Relaxed point defects in PbZn31Te32 (Pm)

Each is one defect in a periodic cell, named by the atoms that it adds and removes. Nearby atoms may have rearranged, and its site needn't be the most stable one. Unless it was free, the lattice is the bulk crystal's, which may come from another functional.

One interstitial Pb atom (Pb3Te64Zn62, charge +4), relaxed in r2SCAN+rVV10:
129
Lattice="8.6199 -8.6447 -0.1001 8.6199 8.6447 -0.1001 -0.0278 0 24.4811" pbc="T T T"
Pb 17.178 -0.041 0.034
Pb 8.559 0.04 0.134
Te 6.237 -4.324 1.324
Te 11.002 -4.322 1.263
Te 10.729 4.321 1.408
Te 11.161 0.048 1.536
Te 14.606 -0.038 1.526
Te 6.485 4.32 1.459
Te 2.539 -0.049 1.636
Te 5.986 0.037 1.626
Pb 8.636 -4.324 3.015
Zn 14.974 -2.243 2.989
Zn 10.895 -2.1 3.019
Zn 14.888 2.128 2.996
Zn 10.784 2.237 3.033
Zn 10.785 6.405 3.034
Zn 6.268 -2.129 3.095
Zn 2.276 2.098 3.118
Zn 6.352 2.241 3.09
Te 8.578 2.184 4.475
Te 8.58 6.457 4.475
Te 8.576 -6.752 4.647
Te 12.918 -2.218 4.611
Te 8.575 -1.895 4.646
Te 12.863 2.215 4.611
Te 4.244 -2.219 4.71
Te 4.296 2.216 4.712
Zn 12.875 -0.001 6.054
Zn 8.559 4.32 6.068
Zn 8.555 -4.322 6.23
Zn 12.878 -4.324 6.186
Zn 4.254 -0.004 6.154
Zn 12.849 4.32 6.188
Zn 8.559 0.294 6.298
Zn 8.561 8.346 6.299
Te 10.718 -4.324 7.631
Te 10.759 0.018 7.612
Te 15.009 -0.026 7.573
Te 10.677 4.322 7.607
Te 6.421 -4.324 7.683
Te 2.139 -0.023 7.715
Te 6.388 0.023 7.673
Te 6.461 4.321 7.651
Zn 10.697 -6.502 9.145
Zn 15.028 -2.188 9.11
Zn 10.697 -2.145 9.145
Zn 15.049 2.143 9.1
Zn 10.715 2.179 9.15
Zn 6.429 -2.146 9.199
Zn 6.408 2.185 9.207
Zn 10.717 6.461 9.155
Te 12.875 -2.171 10.592
Te 12.894 2.167 10.589
Te 8.58 -6.495 10.666
Te 4.276 -2.172 10.692
Te 8.58 -2.155 10.666
Te 4.254 2.166 10.69
Te 8.58 2.156 10.658
Te 8.58 6.481 10.66
Zn 12.877 -4.326 12.112
Zn 12.88 -0.001 12.092
Zn 17.202 -0.013 12.075
Zn 12.894 4.318 12.113
Zn 8.585 -4.326 12.169
Zn 4.261 -0.003 12.192
Zn 8.582 0.007 12.176
Zn 8.583 4.317 12.167
Te 10.752 -0.003 13.638
Te 15.046 -0.004 13.576
Te 10.751 4.317 13.641
Te 6.438 -4.327 13.69
Te 10.748 -4.327 13.65
Te 2.133 -0.007 13.738
Te 6.426 0 13.676
Te 6.432 4.318 13.684
Zn 10.743 -6.493 15.134
Zn 10.743 -2.159 15.134
Zn 15.044 -2.161 15.071
Zn 10.742 2.155 15.134
Zn 15.044 2.151 15.071
Zn 10.743 6.48 15.132
Zn 6.424 -2.157 15.17
Zn 6.424 2.155 15.172
Te 12.912 -2.159 16.63
Te 12.911 2.157 16.629
Te 8.593 -6.49 16.668
Te 4.291 -2.16 16.728
Te 8.593 -2.157 16.667
Te 4.291 2.155 16.73
Te 8.593 2.151 16.67
Te 8.594 6.491 16.67
Zn 17.209 0.003 18.05
Zn 8.585 -4.324 18.123
Zn 8.588 -0.007 18.15
Zn 12.909 -0.001 18.106
Zn 8.587 4.32 18.122
Zn 4.291 -4.324 18.19
Zn 4.29 -0.003 18.206
Zn 4.295 4.32 18.189
Te 10.752 -4.323 19.642
Te 15.074 0.009 19.629
Te 10.754 4.321 19.641
Te 6.455 -4.324 19.707
Te 6.455 -0.014 19.73
Te 10.756 -0.005 19.669
Te 6.457 4.319 19.702
Te 2.137 0.002 19.769
Zn 10.784 -2.175 21.102
Zn 10.775 2.166 21.098
Zn 15.042 2.176 21.073
Zn 2.155 -2.168 21.199
Zn 6.421 -2.18 21.174
Zn 2.165 2.173 21.2
Zn 6.441 2.158 21.156
Zn 6.441 6.481 21.155
Te 12.936 -2.192 22.642
Te 8.615 -6.422 22.692
Te 8.614 -2.226 22.693
Te 4.315 2.188 22.742
Te 12.905 2.196 22.655
Te 8.612 2.279 22.689
Te 8.612 6.364 22.689
Te 4.284 -2.199 22.756
Zn 12.864 -0.002 23.991
Zn 4.243 0 24.092
Zn 12.63 4.321 24.134
Zn 8.614 -4.325 24.228
Zn 4.519 4.321 24.215
Zn 8.57 4.321 24.349

One interstitial Pb atom (Pb3Te64Zn62, charge +2), loosely relaxed in r2SCAN+rVV10:
129
Lattice="8.6199 -8.6447 -0.1001 8.6199 8.6447 -0.1001 -0.0278 0 24.4811" pbc="T T T"
Pb 16.85 -0.278 -0.061
Te 10.648 -0.156 1.349
Te 10.778 -4.338 1.414
Pb 8.355 1.996 1.442
Te 10.827 4.36 1.409
Te 6.488 -4.227 1.457
Te 6.405 4.543 1.491
Te 2.196 0.021 1.61
Te 14.374 0.155 1.785
Te 5.956 0.18 1.992
Zn 10.695 -6.446 3.004
Zn 10.695 -2.237 3.02
Zn 10.906 2.137 3.008
Zn 6.352 -6.277 3.128
Zn 6.373 -2.18 3.148
Zn 2.131 -2.136 3.119
Zn 14.923 -2.038 3.094
Zn 6.144 2.52 3.397
Te 8.546 -6.449 4.535
Te 8.565 6.55 4.512
Te 8.564 -2.158 4.559
Te 12.791 -2.18 4.599
Te 8.578 2.225 4.612
Te 12.875 2.259 4.642
Te 4.226 -2.192 4.681
Te 4.064 2.278 4.831
Zn 17.163 0.043 5.98
Zn 8.538 -4.315 6.099
Zn 8.544 -0.023 6.103
Zn 12.856 0.014 6.056
Zn 8.537 4.457 6.11
Zn 12.757 -4.222 6.234
Zn 4.226 -0.012 6.171
Zn 12.789 4.38 6.178
Te 15.031 0.016 7.521
Te 6.403 -4.31 7.64
Te 6.406 0.019 7.625
Te 10.71 0.035 7.577
Te 6.402 4.35 7.638
Te 10.649 4.359 7.643
Te 10.621 -4.284 7.685
Te 2.076 0.013 7.683
Zn 10.703 -6.489 9.125
Zn 10.688 -2.1 9.134
Zn 15.029 -2.135 9.058
Zn 10.7 2.173 9.12
Zn 15.027 2.17 9.055
Zn 10.694 6.526 9.132
Zn 6.406 -2.148 9.154
Zn 6.412 2.18 9.153
Te 8.567 -6.485 10.647
Te 12.88 -2.146 10.576
Te 8.569 2.169 10.644
Te 12.881 2.168 10.578
Te 8.564 6.497 10.648
Te 4.263 -2.149 10.679
Te 8.558 -2.145 10.65
Te 4.268 2.169 10.679
Zn 17.197 0.003 12.047
Zn 8.582 -4.318 12.143
Zn 12.889 -4.312 12.089
Zn 8.575 0.007 12.142
Zn 12.888 0.008 12.088
Zn 8.583 4.333 12.145
Zn 12.89 4.33 12.09
Zn 4.274 0.009 12.189
Te 10.754 -4.33 13.635
Te 10.745 -0.015 13.621
Te 15.063 -0.009 13.574
Te 10.754 4.319 13.636
Te 6.446 -4.321 13.683
Te 2.131 -0.01 13.721
Te 6.45 -0.007 13.675
Te 6.446 4.326 13.682
Zn 10.762 -2.165 15.136
Zn 10.751 2.141 15.113
Zn 6.483 -6.496 15.161
Zn 2.15 -2.16 15.236
Zn 6.47 -2.16 15.182
Zn 2.149 2.141 15.222
Zn 6.49 2.152 15.16
Zn 6.468 6.486 15.182
Te 12.943 -2.171 16.617
Te 12.945 2.108 16.566
Te 8.64 -6.502 16.682
Te 4.33 -2.166 16.723
Te 8.631 -2.17 16.704
Te 4.345 2.094 16.676
Te 8.638 2.157 16.696
Te 8.634 6.483 16.694
Zn 4.349 -4.383 18.116
Zn 12.967 -0.01 18.106
Zn 4.364 4.257 18.108
Zn 8.651 -4.346 18.178
Zn 4.357 -0.016 18.233
Zn 8.635 -0.006 18.191
Zn 8.654 4.325 18.184
Zn 0.019 -0.008 18.295
Te 10.895 -4.4 19.59
Te 10.885 4.295 19.611
Te 6.458 -4.411 19.669
Te 10.831 -0.002 19.68
Te 15.11 -0.011 19.65
Te 6.465 4.288 19.681
Te 2.219 0.007 19.787
Te 6.514 -0.026 19.788
Zn 11.058 -2.223 21.027
Zn 10.922 2.182 21.132
Zn 6.522 -2.277 21.158
Zn 2.436 -2.194 21.173
Zn 6.45 2.188 21.225
Zn 6.484 6.435 21.168
Zn 6.499 -6.502 21.258
Zn 2.235 2.162 21.297
Te 8.842 -2.741 22.386
Te 8.794 6.246 22.416
Te 8.694 2.221 22.635
Te 8.673 -6.55 22.741
Te 13.034 -2.151 22.757
Te 12.979 2.203 22.763
Te 4.46 -2.11 22.897
Te 4.364 2.187 22.89
Pb 7.922 -0.505 23.93
Zn 12.755 0.032 24.203
Zn 8.67 4.458 24.228
Zn 12.862 -4.296 24.293
Zn 8.614 -4.487 24.369
Zn 4.336 -4.289 24.385
Zn 4.215 0.064 24.423

One interstitial Pb atom (Pb3Te64Zn62, charge +3, atomic moments summing to 0.7 μB), relaxed in r2SCAN+rVV10:
129
Lattice="8.6199 -8.6447 -0.1001 8.6199 8.6447 -0.1001 -0.0278 0 24.4811" pbc="T T T"
Pb 17.072 -0.028 -0.179
Pb 8.452 0.025 -0.078
Te 6.231 -4.325 1.332
Te 11.02 -4.323 1.26
Te 10.737 4.322 1.413
Te 10.947 0.047 1.533
Te 6.501 4.318 1.46
Te 2.327 -0.048 1.633
Te 14.672 -0.038 1.635
Te 6.052 0.032 1.736
Pb 8.646 -4.326 2.991
Zn 10.892 -2.089 3.012
Zn 14.888 2.139 3.029
Zn 10.757 2.225 3.024
Zn 10.757 6.418 3.025
Zn 6.267 -2.146 3.129
Zn 2.274 2.086 3.113
Zn 6.371 2.249 3.106
Zn 6.371 6.389 3.105
Te 8.581 2.199 4.516
Te 8.58 6.444 4.516
Te 12.912 -2.224 4.613
Te 12.839 2.219 4.616
Te 8.579 -6.711 4.697
Te 4.219 -2.223 4.716
Te 8.577 -1.939 4.695
Te 4.292 2.22 4.714
Zn 12.877 -0.001 6.047
Zn 4.257 -0.003 6.147
Zn 8.564 4.321 6.093
Zn 8.558 -4.325 6.232
Zn 12.865 -4.324 6.185
Zn 12.842 4.32 6.189
Zn 8.565 0.275 6.292
Zn 8.565 8.366 6.295
Te 10.767 0.019 7.622
Te 15.008 -0.023 7.577
Te 10.682 4.322 7.631
Te 6.416 -4.323 7.69
Te 10.717 -4.324 7.651
Te 2.147 -0.021 7.723
Te 6.389 0.021 7.676
Te 6.451 4.322 7.66
Zn 10.702 -6.503 9.148
Zn 15.024 -2.186 9.106
Zn 10.702 -2.144 9.147
Zn 15.046 2.146 9.096
Zn 6.426 -2.148 9.196
Zn 6.403 2.184 9.204
Zn 10.728 2.177 9.156
Zn 10.728 6.465 9.158
Te 12.877 -2.171 10.602
Te 12.9 2.165 10.603
Te 8.579 -6.494 10.664
Te 4.281 -2.169 10.704
Te 8.579 -2.155 10.664
Te 4.257 2.167 10.702
Te 8.579 2.157 10.653
Te 8.58 6.481 10.655
Zn 12.878 -4.325 12.123
Zn 12.884 -0.003 12.098
Zn 17.198 -0.014 12.062
Zn 12.895 4.32 12.121
Zn 8.583 -4.325 12.162
Zn 4.264 -0.001 12.198
Zn 8.578 0.008 12.161
Zn 8.582 4.318 12.159
Te 10.745 0 13.626
Te 15.055 -0.006 13.573
Te 10.746 4.317 13.64
Te 6.443 -4.326 13.691
Te 10.741 -4.326 13.651
Te 2.125 -0.007 13.728
Te 6.434 0 13.673
Te 6.438 4.319 13.685
Zn 10.733 -6.499 15.129
Zn 10.734 -2.152 15.128
Zn 15.056 -2.158 15.072
Zn 15.052 2.147 15.07
Zn 10.733 2.15 15.13
Zn 10.734 6.485 15.128
Zn 6.434 -2.154 15.169
Zn 6.435 2.152 15.172
Te 12.912 -2.14 16.598
Te 12.911 2.139 16.599
Te 8.594 -6.486 16.675
Te 8.595 -2.161 16.675
Te 4.293 -2.143 16.699
Te 4.291 2.137 16.698
Te 8.595 2.154 16.68
Te 8.597 6.487 16.679
Zn 4.297 -4.324 18.128
Zn 12.912 -0.001 18.111
Zn 17.209 0.006 18.062
Zn 4.301 4.321 18.123
Zn 8.592 -4.323 18.156
Zn 4.292 -0.003 18.211
Zn 8.589 -0.009 18.163
Zn 8.591 4.321 18.157
Te 10.809 -4.323 19.6
Te 15.072 0.009 19.634
Te 10.807 4.322 19.603
Te 6.419 -4.323 19.676
Te 6.452 -0.011 19.735
Te 10.768 -0.008 19.669
Te 6.417 4.321 19.673
Te 2.148 0.005 19.769
Zn 10.853 -2.196 21.094
Zn 10.823 2.18 21.09
Zn 15.029 2.191 21.076
Zn 2.204 -2.181 21.191
Zn 6.409 -2.192 21.177
Zn 2.234 2.194 21.193
Zn 6.429 2.174 21.162
Zn 6.428 6.468 21.161
Te 8.651 -6.326 22.579
Te 8.65 -2.322 22.581
Te 8.641 2.368 22.589
Te 8.641 6.273 22.588
Te 12.954 -2.141 22.7
Te 12.918 2.146 22.706
Te 4.299 -2.15 22.807
Te 4.335 2.136 22.8
Zn 12.628 4.32 24.11
Zn 8.629 -4.325 24.221
Zn 12.847 0 24.2
Zn 4.541 4.319 24.193
Zn 4.227 -0.005 24.3
Zn 8.588 4.32 24.345

One interstitial Pb atom (Pb3Te64Zn62, charge +1, atomic moments summing to 0.5 μB), loosely relaxed in r2SCAN+rVV10:
129
Lattice="8.6199 -8.6447 -0.1001 8.6199 8.6447 -0.1001 -0.0278 0 24.4811" pbc="T T T"
Zn 8.638 -4.29 -0.052
Zn 12.907 -4.285 -0.139
Zn 12.887 -0.002 -0.133
Zn 12.937 4.305 -0.136
Pb 8.433 1.512 1.073
Te 6.472 -4.322 1.491
Te 10.788 -4.338 1.455
Te 10.836 -0.104 1.545
Te 10.81 4.301 1.457
Te 6.445 4.391 1.493
Te 2.017 -0.016 1.593
Te 14.625 0.025 1.834
Te 5.878 -0.026 1.942
Zn 10.71 -6.477 3.005
Zn 10.732 6.454 3.019
Zn 10.737 -2.25 3.073
Zn 14.97 -2.214 3.098
Zn 10.868 2.113 3.068
Zn 6.376 -6.365 3.175
Zn 6.372 -2.292 3.178
Zn 6.278 2.323 3.238
Te 8.583 -6.466 4.575
Te 8.577 -2.167 4.577
Te 12.843 -2.226 4.634
Te 8.594 2.181 4.575
Te 8.583 6.478 4.566
Te 4.215 -2.216 4.698
Te 4.163 2.228 4.734
Te 12.9 2.246 4.665
Zn 17.19 0.006 5.987
Zn 8.55 -4.318 6.106
Zn 4.251 -0.007 6.144
Zn 8.562 0.008 6.093
Zn 12.884 0 6.051
Zn 8.552 4.342 6.108
Zn 12.804 -4.308 6.196
Zn 12.808 4.358 6.193
Te 15.055 0.006 7.534
Te 6.423 0.01 7.628
Te 10.73 0.01 7.581
Te 6.421 -4.308 7.664
Te 10.662 -4.312 7.664
Te 2.11 0.003 7.688
Te 6.422 4.325 7.657
Te 10.665 4.33 7.66
Zn 10.719 -6.496 9.122
Zn 10.716 -2.129 9.122
Zn 15.047 -2.148 9.054
Zn 10.719 2.148 9.122
Zn 15.046 2.166 9.055
Zn 10.714 6.507 9.125
Zn 6.427 -2.142 9.158
Zn 6.425 2.163 9.156
Te 12.9 -2.152 10.587
Te 8.583 2.164 10.648
Te 12.901 2.167 10.588
Te 8.585 -6.481 10.652
Te 4.279 -2.153 10.69
Te 8.584 -2.143 10.654
Te 4.281 2.168 10.689
Te 8.582 6.493 10.655
Zn 17.207 0.009 12.043
Zn 8.595 -4.313 12.144
Zn 12.897 -4.313 12.095
Zn 8.584 0.014 12.145
Zn 12.899 0.008 12.091
Zn 8.593 4.325 12.148
Zn 12.898 4.329 12.096
Zn 4.279 0.008 12.19
Te 10.761 -4.321 13.643
Te 10.753 0.003 13.623
Te 15.077 0.002 13.571
Te 10.76 4.318 13.643
Te 6.457 -4.321 13.683
Te 2.137 0.001 13.724
Te 6.454 0.009 13.676
Te 6.455 4.324 13.685
Zn 10.761 -2.148 15.129
Zn 10.769 2.149 15.135
Zn 6.484 -6.491 15.17
Zn 2.137 -2.154 15.228
Zn 6.484 -2.15 15.165
Zn 2.146 2.151 15.233
Zn 6.473 2.158 15.178
Zn 6.484 6.493 15.17
Te 12.95 -2.122 16.584
Te 12.958 2.121 16.594
Te 8.638 -6.502 16.697
Te 8.634 -2.163 16.694
Te 4.33 -2.141 16.681
Te 4.326 2.139 16.706
Te 8.633 2.151 16.691
Te 8.634 6.49 16.7
Zn 4.351 -4.328 18.098
Zn 12.971 -0.007 18.143
Zn 4.311 4.343 18.108
Zn 8.65 -4.335 18.185
Zn 4.31 -0.014 18.213
Zn 8.633 -0.004 18.194
Zn 8.645 4.315 18.181
Zn 0.004 -0.006 18.325
Te 10.864 -4.294 19.618
Te 10.89 4.308 19.574
Te 6.434 4.367 19.639
Te 6.456 -4.378 19.658
Te 6.474 -0.039 19.746
Te 10.826 -0.01 19.685
Te 15.11 -0.006 19.697
Te 2.204 0.005 19.802
Zn 11.005 2.182 21.1
Zn 6.418 2.25 21.133
Zn 6.554 -2.316 21.213
Zn 2.307 -2.223 21.196
Zn 10.933 -2.177 21.165
Zn 2.278 2.218 21.226
Zn 6.485 6.437 21.248
Zn 6.5 -6.459 21.263
Te 8.75 2.464 22.454
Te 8.738 -6.163 22.588
Te 8.751 6.286 22.559
Te 8.783 -2.314 22.699
Te 13.01 -2.146 22.798
Te 13.011 2.145 22.809
Te 4.343 -2.205 22.875
Te 4.329 2.191 22.901
Pb 7.077 0.01 23.303
Pb 16.754 0.05 24.166
Zn 4.026 -0.021 24.428
Zn 8.631 4.417 24.361

Te in place of one Zn atom (Pb2Te65Zn61, charge +2), loosely relaxed in r2SCAN+rVV10:
128
Lattice="8.6199 -8.6447 -0.1001 8.6199 8.6447 -0.1001 -0.0278 0 24.4811" pbc="T T T"
Zn 12.946 -4.234 -0.123
Zn 12.782 -0.003 -0.126
Zn 12.944 4.228 -0.123
Te 10.793 -4.317 1.421
Te 10.793 4.314 1.422
Te 6.495 -4.356 1.451
Te 10.663 -0.001 1.452
Te 6.498 4.349 1.451
Te 14.54 -0.003 1.836
Te 1.686 -0.003 1.939
Te 5.78 -0.007 2.036
Zn 10.696 -2.169 2.981
Zn 10.696 2.165 2.981
Zn 10.66 -6.321 3.126
Zn 14.937 -2.274 3.078
Zn 14.937 2.266 3.08
Zn 10.66 6.317 3.127
Zn 6.294 -2.395 3.184
Zn 6.294 2.384 3.18
Te 8.534 -2.155 4.52
Te 8.533 2.149 4.519
Te 8.502 -6.438 4.619
Te 12.781 -2.222 4.578
Te 12.781 2.219 4.579
Te 8.501 6.431 4.619
Te 4.181 -2.245 4.721
Te 4.182 2.241 4.721
Zn 12.844 -0.002 6.019
Zn 17.167 -0.003 5.997
Zn 8.496 -4.279 6.127
Zn 4.238 -0.002 6.145
Zn 8.543 -0.003 6.08
Zn 8.495 4.273 6.126
Zn 12.765 -4.296 6.179
Zn 12.763 4.293 6.18
Te 15.014 -0.001 7.504
Te 10.628 -4.314 7.649
Te 6.408 0 7.611
Te 10.706 -0.001 7.567
Te 6.368 -4.318 7.658
Te 2.094 -0.002 7.669
Te 6.369 4.315 7.658
Te 10.627 4.312 7.65
Zn 15.019 -2.147 9.041
Zn 15.019 2.145 9.041
Zn 10.695 -6.504 9.11
Zn 10.695 -2.136 9.117
Zn 10.694 2.134 9.117
Zn 10.695 6.502 9.11
Zn 6.39 -2.147 9.153
Zn 6.39 2.145 9.153
Te 8.561 -6.492 10.632
Te 8.558 -2.153 10.634
Te 12.879 -2.157 10.575
Te 8.558 2.151 10.635
Te 12.879 2.155 10.575
Te 8.561 6.49 10.632
Te 4.251 -2.159 10.68
Te 4.251 2.157 10.679
Zn 17.2 -0.001 12.032
Zn 8.585 -4.323 12.126
Zn 12.893 -4.321 12.083
Zn 8.578 -0.001 12.136
Zn 12.891 -0.002 12.083
Zn 8.585 4.321 12.126
Zn 12.892 4.319 12.082
Zn 4.266 -0.001 12.184
Te 10.755 -4.323 13.626
Te 10.751 0 13.618
Te 15.073 -0.001 13.563
Te 10.756 4.32 13.626
Te 6.453 -4.323 13.673
Te 2.131 -0.001 13.719
Te 6.446 -0.001 13.662
Te 6.453 4.322 13.674
Zn 10.78 -2.155 15.117
Zn 10.78 2.153 15.118
Zn 6.488 -6.494 15.157
Zn 2.16 -2.156 15.216
Zn 6.484 -2.152 15.155
Zn 2.16 2.155 15.217
Zn 6.483 2.151 15.155
Zn 6.488 6.492 15.158
Te 12.969 -2.126 16.59
Te 12.969 2.126 16.591
Te 8.648 -6.497 16.679
Te 4.346 -2.14 16.694
Te 8.644 -2.149 16.675
Te 4.345 2.141 16.694
Te 8.643 2.148 16.674
Te 8.649 6.496 16.68
Zn 4.375 -4.331 18.104
Zn 8.657 -4.322 18.135
Zn 12.986 -0.001 18.132
Zn 4.374 4.332 18.104
Zn 8.657 4.321 18.135
Zn 4.362 0 18.206
Zn 8.667 -0.001 18.184
Zn 0.025 -0.001 18.293
Te 10.887 -4.281 19.563
Te 10.887 4.284 19.563
Te 6.491 -4.358 19.672
Te 10.851 -0.001 19.692
Te 15.145 0 19.685
Te 6.49 4.358 19.671
Te 2.234 -0.001 19.783
Te 6.525 0 19.752
Zn 6.68 -2.213 21.134
Zn 10.991 -2.19 21.129
Zn 2.317 2.234 21.148
Zn 6.681 2.214 21.133
Zn 10.997 2.19 21.126
Zn 2.313 -2.234 21.151
Zn 6.562 -6.457 21.252
Zn 6.561 6.457 21.252
Te 8.822 -6.255 22.606
Te 8.815 -2.34 22.616
Te 8.819 2.343 22.611
Te 8.819 6.259 22.61
Te 4.479 -2.384 22.712
Te 4.482 2.381 22.71
Te 13.046 -2.124 22.787
Te 13.047 2.12 22.788
Pb 16.661 0.001 24.159
Pb 8.087 0.004 24.324
Zn 8.642 -4.304 24.358
Te 3.829 -0.002 24.371
Zn 8.643 4.303 24.356

Te in place of one Zn atom (Pb2Te65Zn61, charge +1, atomic moments summing to 0.6 μB), relaxed in r2SCAN+rVV10:
128
Lattice="8.6199 -8.6447 -0.1001 8.6199 8.6447 -0.1001 -0.0278 0 24.4811" pbc="T T T"
Zn 12.776 -0.002 -0.144
Te 3.705 -0.022 0.409
Te 6.493 -4.346 1.429
Te 10.819 -4.335 1.38
Te 10.602 -0.001 1.383
Te 6.493 4.344 1.428
Te 10.818 4.334 1.381
Te 14.514 -0.002 1.831
Te 5.879 -0.002 2.106
Te 1.488 0.002 2.155
Zn 10.69 -2.169 2.918
Zn 10.69 2.167 2.919
Zn 14.917 -2.278 3.044
Zn 14.918 2.273 3.042
Zn 10.6 -6.243 3.168
Zn 6.282 -2.419 3.198
Zn 6.28 2.418 3.197
Zn 10.6 6.245 3.167
Te 8.54 -2.157 4.51
Te 8.538 2.156 4.51
Te 12.759 -2.219 4.556
Te 12.76 2.216 4.556
Te 8.442 -6.388 4.667
Te 4.15 -2.264 4.725
Te 4.15 2.261 4.726
Te 8.442 6.385 4.668
Zn 12.84 -0.001 5.992
Zn 17.142 -0.002 5.976
Zn 4.218 -0.002 6.122
Zn 8.54 -0.001 6.053
Zn 12.743 -4.274 6.175
Zn 8.475 -4.236 6.159
Zn 8.475 4.234 6.159
Zn 12.742 4.27 6.176
Te 14.997 -0.002 7.501
Te 6.398 0 7.592
Te 10.702 -0.002 7.552
Te 6.34 -4.306 7.671
Te 10.618 -4.305 7.663
Te 2.075 -0.001 7.66
Te 6.341 4.304 7.671
Te 10.618 4.302 7.664
Zn 15.009 -2.149 9.033
Zn 15.009 2.146 9.033
Zn 10.688 -6.506 9.104
Zn 10.69 -2.125 9.116
Zn 10.69 2.12 9.116
Zn 10.687 6.504 9.103
Zn 6.381 -2.135 9.151
Zn 6.381 2.135 9.151
Te 8.553 -6.493 10.626
Te 8.552 -2.15 10.633
Te 12.875 -2.155 10.573
Te 8.552 2.148 10.632
Te 12.875 2.151 10.573
Te 8.553 6.49 10.627
Te 4.244 -2.154 10.678
Te 4.244 2.152 10.678
Zn 17.201 -0.002 12.03
Zn 8.59 -4.323 12.124
Zn 12.898 -4.322 12.077
Zn 8.579 -0.001 12.139
Zn 12.898 -0.002 12.083
Zn 8.59 4.32 12.124
Zn 12.898 4.319 12.077
Zn 4.27 -0.002 12.187
Te 10.763 -4.325 13.619
Te 10.757 -0.001 13.61
Te 15.076 -0.001 13.564
Te 10.763 4.323 13.619
Te 6.457 -4.322 13.669
Te 2.135 -0.001 13.711
Te 6.451 -0.001 13.666
Te 6.457 4.322 13.67
Zn 10.786 -2.155 15.114
Zn 10.786 2.153 15.114
Zn 6.497 -6.49 15.163
Zn 2.169 -2.153 15.216
Zn 6.493 -2.156 15.166
Zn 2.169 2.151 15.216
Zn 6.493 2.155 15.166
Zn 6.498 6.489 15.163
Te 12.974 -2.131 16.583
Te 12.973 2.13 16.584
Te 8.663 -6.503 16.673
Te 8.661 -2.159 16.673
Te 4.352 -2.141 16.693
Te 4.353 2.139 16.694
Te 8.66 2.157 16.673
Te 8.663 6.501 16.674
Zn 4.395 -4.332 18.118
Zn 8.694 -4.335 18.148
Zn 13.002 -0.001 18.128
Zn 4.394 4.331 18.118
Zn 8.692 4.332 18.149
Zn 4.377 -0.001 18.227
Zn 8.674 -0.001 18.183
Zn 0.056 -0.001 18.309
Te 6.526 -4.37 19.647
Te 10.916 -4.301 19.579
Te 10.915 4.3 19.578
Te 6.524 4.369 19.649
Te 6.551 0 19.74
Te 10.867 0 19.677
Te 15.158 -0.001 19.674
Te 2.25 -0.001 19.791
Zn 6.653 -2.237 21.131
Zn 11.022 -2.188 21.122
Zn 6.647 2.237 21.134
Zn 11.023 2.188 21.122
Zn 6.576 -6.454 21.245
Zn 2.415 -2.221 21.196
Zn 2.415 2.22 21.196
Zn 6.577 6.453 21.245
Te 8.843 -6.25 22.581
Te 8.831 -2.341 22.583
Te 8.831 2.344 22.579
Te 8.845 6.25 22.583
Te 4.548 -2.246 22.725
Te 4.544 2.238 22.731
Te 13.066 -2.133 22.782
Te 13.067 2.129 22.784
Pb 16.656 0.001 24.131
Pb 8.005 0.003 24.212
Zn 4.333 -4.312 24.341
Zn 8.652 -4.302 24.335
Zn 4.333 4.309 24.339
Zn 8.652 4.3 24.335
